Relaxed surfaces of Nd2Ni2Al (Immm)

Miller indices refer to the conventional cell with roughly a = 4.3 Å, b = 5.5 Å, c = 8.6 Å. A slab's termination, or an adsorbate's site, needn't be the most stable one. Unless it was free, the lattice is the bulk crystal's, which may come from another functional.

A (001) slab (2 Al, 4 Nd and 4 Ni atoms), relaxed in RPBE:
10
Lattice="4.2879 0 0 0 5.5679 0 0 0 23.4447" pbc="T T F"
Nd 0 0 7.922
Ni 2.144 1.345 9.399
Ni 2.144 4.223 9.399
Al 0 2.784 9.521
Nd 0 0 11.346
Nd 2.144 2.784 12.099
Al 2.144 0 13.923
Ni 0 1.439 14.045
Ni 0 4.129 14.045
Nd 2.144 2.784 15.523

A (001) slab with C added as an adsorbate (4 Al, 1 C, 8 Nd and 8 Ni atoms), relaxed in RPBE with the first 12 atoms held:
21
Lattice="4.2879 5.5679 0 -4.2879 5.5679 0 0 0 23.4447" pbc="T T F"
Nd 0 0 6.672
Nd 0 5.568 6.672
Ni -2.144 4.223 8.149
Ni 2.144 4.223 8.149
Ni -2.144 6.913 8.149
Ni 2.144 6.913 8.149
Al 0 2.784 8.271
Al 0 8.352 8.271
Nd 0 0 10.096
Nd 0 5.568 10.096
Nd -2.144 2.784 10.849
Nd 2.144 2.784 10.849
Al -2.202 5.568 12.676
Al 2.193 5.568 12.667
Ni -0.003 1.79 12.808
Ni -0.003 9.345 12.808
Ni -0.004 4.296 12.907
Ni -0.004 6.84 12.907
C 4.283 5.568 12.951
Nd 2.136 2.789 14.352
Nd 2.136 8.347 14.352

A (001) slab with C added as an adsorbate (4 Al, 1 C, 8 Nd and 8 Ni atoms), relaxed in RPBE with the first 12 atoms held:
21
Lattice="4.2879 5.5679 0 -4.2879 5.5679 0 0 0 23.4447" pbc="T T F"
Nd 0 0 6.672
Nd 0 5.568 6.672
Ni -2.144 4.223 8.149
Ni 2.144 4.223 8.149
Ni -2.144 6.913 8.149
Ni 2.144 6.913 8.149
Al 0 2.784 8.271
Al 0 8.352 8.271
Nd 0 0 10.096
Nd 0 5.568 10.096
Nd -2.144 2.784 10.849
Nd 2.144 2.784 10.849
Al -2.144 5.568 12.664
Al 2.144 5.568 12.668
Ni 0 7.077 12.752
Ni 0 9.626 12.751
Ni 0 1.011 12.874
Ni 0 4.557 12.874
C 0.001 2.784 13.046
Nd 2.1 8.349 14.297
Nd -2.1 8.354 14.297

A (001) slab with O added as an adsorbate (4 Al, 8 Nd, 8 Ni and 1 O atoms), relaxed in RPBE with the first 12 atoms held:
21
Lattice="4.2879 5.5679 0 -4.2879 5.5679 0 0 0 23.4447" pbc="T T F"
Nd 0 0 6.672
Nd 0 5.568 6.672
Ni -2.144 4.223 8.149
Ni 2.144 4.223 8.149
Ni -2.144 6.913 8.149
Ni 2.144 6.913 8.149
Al 0 2.784 8.271
Al 0 8.352 8.271
Nd 0 0 10.096
Nd 0 5.568 10.096
Nd -2.144 2.784 10.849
Nd 2.144 2.784 10.849
Ni 0 1.369 12.597
Ni 0 4.2 12.597
Al -2.144 5.568 12.668
Al 2.144 5.568 12.667
Ni 0 7.001 12.66
Ni -0.001 9.704 12.661
Nd -1.814 2.784 14.49
Nd 1.814 2.784 14.49
O 0 2.785 15.649

A (001) slab with O added as an adsorbate (4 Al, 8 Nd, 8 Ni and 1 O atoms), relaxed in RPBE with the first 12 atoms held:
21
Lattice="4.2879 5.5679 0 -4.2879 5.5679 0 0 0 23.4447" pbc="T T F"
Nd 0 0 6.672
Nd 0 5.568 6.672
Ni -2.144 4.223 8.149
Ni 2.144 4.223 8.149
Ni -2.144 6.913 8.149
Ni 2.144 6.913 8.149
Al 0 2.784 8.271
Al 0 8.352 8.271
Nd 0 0 10.096
Nd 0 5.568 10.096
Nd -2.144 2.784 10.849
Nd 2.144 2.784 10.849
Ni -0.089 1.516 12.615
Ni 0.095 4.05 12.615
Al -2.142 5.568 12.551
Ni 0.095 7.086 12.615
Ni -0.089 9.62 12.615
Al 2.146 5.568 12.736
Nd -2.139 3.249 14.396
O -2.14 5.568 14.442
Nd -2.139 7.887 14.396

A (001) slab (4 Al, 8 Nd and 8 Ni atoms), relaxed in RPBE with the first 12 atoms held:
20
Lattice="4.2879 5.5679 0 -4.2879 5.5679 0 0 0 23.4447" pbc="T T F"
Nd 0 0 6.672
Nd 0 5.568 6.672
Ni -2.144 4.223 8.149
Ni 2.144 4.223 8.149
Ni -2.144 6.913 8.149
Ni 2.144 6.913 8.149
Al 0 2.784 8.271
Al 0 8.352 8.271
Nd 0 0 10.096
Nd 0 5.568 10.096
Nd -2.144 2.784 10.849
Nd 2.144 2.784 10.849
Al -2.144 5.568 12.674
Al 2.144 5.568 12.674
Ni 0 1.44 12.792
Ni 0 4.128 12.792
Ni 0 7.008 12.792
Ni 0 9.696 12.792
Nd -2.143 2.784 14.277
Nd 2.143 2.784 14.277

A (001) slab with N added as an adsorbate (4 Al, 1 N, 8 Nd and 8 Ni atoms), relaxed in RPBE with the first 12 atoms held:
21
Lattice="4.2879 5.5679 0 -4.2879 5.5679 0 0 0 23.4447" pbc="T T F"
Nd 0 0 6.672
Nd 0 5.568 6.672
Ni -2.144 4.223 8.149
Ni 2.144 4.223 8.149
Ni -2.144 6.913 8.149
Ni 2.144 6.913 8.149
Al 0 2.784 8.271
Al 0 8.352 8.271
Nd 0 0 10.096
Nd 0 5.568 10.096
Nd -2.144 2.784 10.849
Nd 2.144 2.784 10.849
Al -2.144 5.568 12.688
Al 2.144 5.568 12.688
Ni 0 7.042 12.691
Ni 0 9.662 12.689
Ni 0 1.081 12.875
Ni 0 4.487 12.875
N 0 2.784 13.606
Nd -2.117 8.352 14.356
Nd 2.117 8.352 14.356

A (001) slab with CH3 added as an adsorbate (4 Al, 1 C, 3 H, 8 Nd and 8 Ni atoms), relaxed in RPBE with the first 12 atoms held:
24
Lattice="4.2879 5.5679 0 -4.2879 5.5679 0 0 0 23.4447" pbc="T T F"
Nd 0 0 6.672
Nd 0 5.568 6.672
Ni -2.144 4.223 8.149
Ni 2.144 4.223 8.149
Ni -2.144 6.913 8.149
Ni 2.144 6.913 8.149
Al 0 2.784 8.271
Al 0 8.352 8.271
Nd 0 0 10.096
Nd 0 5.568 10.096
Nd -2.144 2.784 10.849
Nd 2.144 2.784 10.849
Ni 0 1.435 12.74
Ni 0 4.136 12.739
Al -2.147 5.564 12.688
Al 2.147 5.564 12.688
Ni 0 6.959 12.686
Ni 0 9.73 12.68
Nd -1.876 8.342 14.361
Nd 1.876 8.342 14.361
C 0 8.347 16.353
H -0.859 7.835 16.846
H 0.859 7.835 16.846
H 0 9.376 16.766

A (001) slab with CH3 added as an adsorbate (4 Al, 1 C, 3 H, 8 Nd and 8 Ni atoms), relaxed in RPBE with the first 12 atoms held:
24
Lattice="4.2879 5.5679 0 -4.2879 5.5679 0 0 0 23.4447" pbc="T T F"
Nd 0 0 6.672
Nd 0 5.568 6.672
Ni -2.144 4.223 8.149
Ni 2.144 4.223 8.149
Ni -2.144 6.913 8.149
Ni 2.144 6.913 8.149
Al 0 2.784 8.271
Al 0 8.352 8.271
Nd 0 0 10.096
Nd 0 5.568 10.096
Nd -2.144 2.784 10.849
Nd 2.144 2.784 10.849
Ni 0.047 1.41 12.727
Ni 0.047 4.157 12.727
Al -2.147 5.558 12.652
Al 2.141 5.578 12.653
Ni -0.055 6.979 12.727
Ni -0.055 9.725 12.727
Nd 2.137 2.783 14.267
Nd 2.134 8.353 14.341
C 2.123 8.358 16.833
H 1.277 8.944 17.242
H -1.244 3.239 17.253
H 2.043 7.337 17.25

A (001) slab with H added as an adsorbate (4 Al, 1 H, 8 Nd and 8 Ni atoms), relaxed in RPBE with the first 12 atoms held:
21
Lattice="4.2879 5.5679 0 -4.2879 5.5679 0 0 0 23.4447" pbc="T T F"
Nd 0 0 6.672
Nd 0 5.568 6.672
Ni -2.144 4.223 8.149
Ni 2.144 4.223 8.149
Ni -2.144 6.913 8.149
Ni 2.144 6.913 8.149
Al 0 2.784 8.271
Al 0 8.352 8.271
Nd 0 0 10.096
Nd 0 5.568 10.096
Nd -2.144 2.784 10.849
Nd 2.144 2.784 10.849
Ni 0 1.403 12.691
Ni 0 4.165 12.691
Al -2.144 5.568 12.699
Al 2.144 5.568 12.699
Ni 0 7.004 12.738
Ni 0 9.699 12.738
Nd -1.903 2.784 14.356
Nd 1.903 2.784 14.356
H 0 2.784 15.734

A (001) slab with H added as an adsorbate (4 Al, 1 H, 8 Nd and 8 Ni atoms), relaxed in RPBE with the first 12 atoms held:
21
Lattice="4.2879 5.5679 0 -4.2879 5.5679 0 0 0 23.4447" pbc="T T F"
Nd 0 0 6.672
Nd 0 5.568 6.672
Ni -2.144 4.223 8.149
Ni 2.144 4.223 8.149
Ni -2.144 6.913 8.149
Ni 2.144 6.913 8.149
Al 0 2.784 8.271
Al 0 8.352 8.271
Nd 0 0 10.096
Nd 0 5.568 10.096
Nd -2.144 2.784 10.849
Nd 2.144 2.784 10.849
Ni 0.003 4.224 12.739
Al -2.153 5.582 12.653
Al 2.158 5.583 12.654
Ni 0.003 9.685 12.728
Ni 0.005 6.994 12.78
Ni 0.003 1.44 12.964
Nd -2.107 2.796 14.298
Nd 2.122 2.795 14.298
H 0.007 1.699 14.604

A (001) slab with H added as an adsorbate (4 Al, 1 H, 8 Nd and 8 Ni atoms), relaxed in RPBE with the first 12 atoms held:
21
Lattice="4.2879 5.5679 0 -4.2879 5.5679 0 0 0 23.4447" pbc="T T F"
Nd 0 0 6.672
Nd 0 5.568 6.672
Ni -2.144 4.223 8.149
Ni 2.144 4.223 8.149
Ni -2.144 6.913 8.149
Ni 2.144 6.913 8.149
Al 0 2.784 8.271
Al 0 8.352 8.271
Nd 0 0 10.096
Nd 0 5.568 10.096
Nd -2.144 2.784 10.849
Nd 2.144 2.784 10.849
Ni -0.05 1.418 12.732
Ni -0.049 4.156 12.733
Al -2.144 5.578 12.658
Al 2.144 5.563 12.65
Ni 0.048 6.985 12.731
Ni 0.047 9.722 12.731
Nd 2.132 8.349 14.284
Nd -2.115 8.35 14.324
H -1.963 8.369 16.439

A (001) slab (4 Al, 8 Nd and 8 Ni atoms), relaxed in r2SCAN:
20
Lattice="4.2505 0 0 0 5.4592 0 0 0 31.9137" pbc="T T F"
Nd 0 0 7.896
Ni 2.125 1.365 9.339
Ni 2.125 4.094 9.339
Al 0 2.73 9.448
Nd 0 0 11.234
Nd 2.125 2.73 12.066
Al 2.125 0 13.789
Ni 0 1.434 13.778
Ni 0 4.025 13.778
Nd 2.125 2.73 15.541
Nd 0 0 16.373
Ni 2.125 1.296 18.136
Al 0 2.73 18.125
Ni 2.125 4.164 18.136
Nd 0 0 19.848
Nd 2.125 2.73 20.68
Al 2.125 0 22.466
Ni 0 1.365 22.575
Ni 0 4.094 22.575
Nd 2.125 2.73 24.018

A (011) slab (3 Al, 6 Nd and 6 Ni atoms), relaxed in r2SCAN:
15
Lattice="4.2505 0 0 2.1252 5.1044 0 0 0 27.5122" pbc="T T F"
Nd 4.25 5.086 7.64
Ni 4.25 2.091 8.265
Al 2.125 2.912 9.053
Ni 4.25 3.774 10.202
Nd 4.25 0.66 10.506
Nd 2.125 2.925 12.352
Ni 4.25 5.101 12.604
Al 4.25 0.734 13.756
Ni 2.125 1.472 14.908
Nd 4.25 3.648 15.16
Nd 4.25 0.809 17.007
Ni 2.125 2.798 17.311
Al 4.25 3.661 18.459
Ni 2.125 4.482 19.247
Nd 2.125 1.486 19.872

A (013) slab (6 Al, 12 Nd and 12 Ni atoms), relaxed in r2SCAN:
30
Lattice="4.2505 0 0 2.1252 9.2553 0 0 0 29.5517" pbc="T T F"
Nd 2.125 2.986 8.126
Ni 2.125 8.189 8.196
Nd 4.249 6.108 8.54
Al 4.25 9.24 8.539
Ni 4.251 1.289 9.014
Ni 4.25 3.642 10.052
Al 2.125 4.792 10.826
Nd 2.125 7.984 10.804
Nd 2.124 1.633 11.269
Ni 4.25 6.027 11.436
Ni 4.25 8.404 12.893
Nd 4.25 3.642 13.203
Al 4.25 0.425 13.541
Nd 2.125 6.409 13.761
Ni 2.125 1.684 14.196
Ni 2.125 3.956 15.355
Nd 4.251 8.486 15.791
Al 4.251 5.215 16.01
Nd 4.251 1.998 16.349
Ni 2.125 6.491 16.659
Ni 2.126 8.868 18.115
Nd 2.126 4.006 18.282
Al 2.126 0.847 18.726
Nd 4.251 6.911 18.747
Ni 4.251 1.998 19.5
Ni 4.25 4.351 20.538
Al 2.125 5.655 21.013
Nd 2.127 8.788 21.012
Nd 2.126 2.654 21.426
Ni 4.251 6.706 21.355

A (112) slab (6 Al, 12 Nd and 12 Ni atoms), relaxed in r2SCAN:
30
Lattice="5.5292 0 0 1.0613 6.8369 0 0 0 30.0416" pbc="T T F"
Nd 3.431 0.508 8.117
Ni 1.846 2.932 8.223
Al 1.811 5.435 8.44
Nd 4.661 3.73 8.698
Ni 0.598 0.973 9.075
Ni 5.736 5.855 10.307
Nd 1.835 3.214 10.849
Al 4.639 1.465 11.006
Nd 3.048 6.541 11.308
Ni 4.522 3.928 11.666
Ni 3.196 1.883 13.077
Nd 5.76 6.127 13.409
Al 3.075 4.359 13.719
Nd 5.903 2.594 13.967
Ni 2.965 6.808 14.341
Ni 1.558 4.776 15.701
Nd 3.089 2.154 16.074
Al 0.387 0.388 16.322
Nd 4.292 5.457 16.632
Ni 5.795 2.864 16.965
Ni 4.469 0.82 18.375
Nd 1.475 5.044 18.734
Al 4.352 3.283 19.035
Nd 1.628 1.534 19.193
Ni 4.316 5.729 19.734
Ni 2.864 3.775 20.967
Nd 4.33 1.018 21.344
Al 2.712 6.149 21.602
Ni 1.616 1.816 21.818
Nd 5.56 4.239 21.925
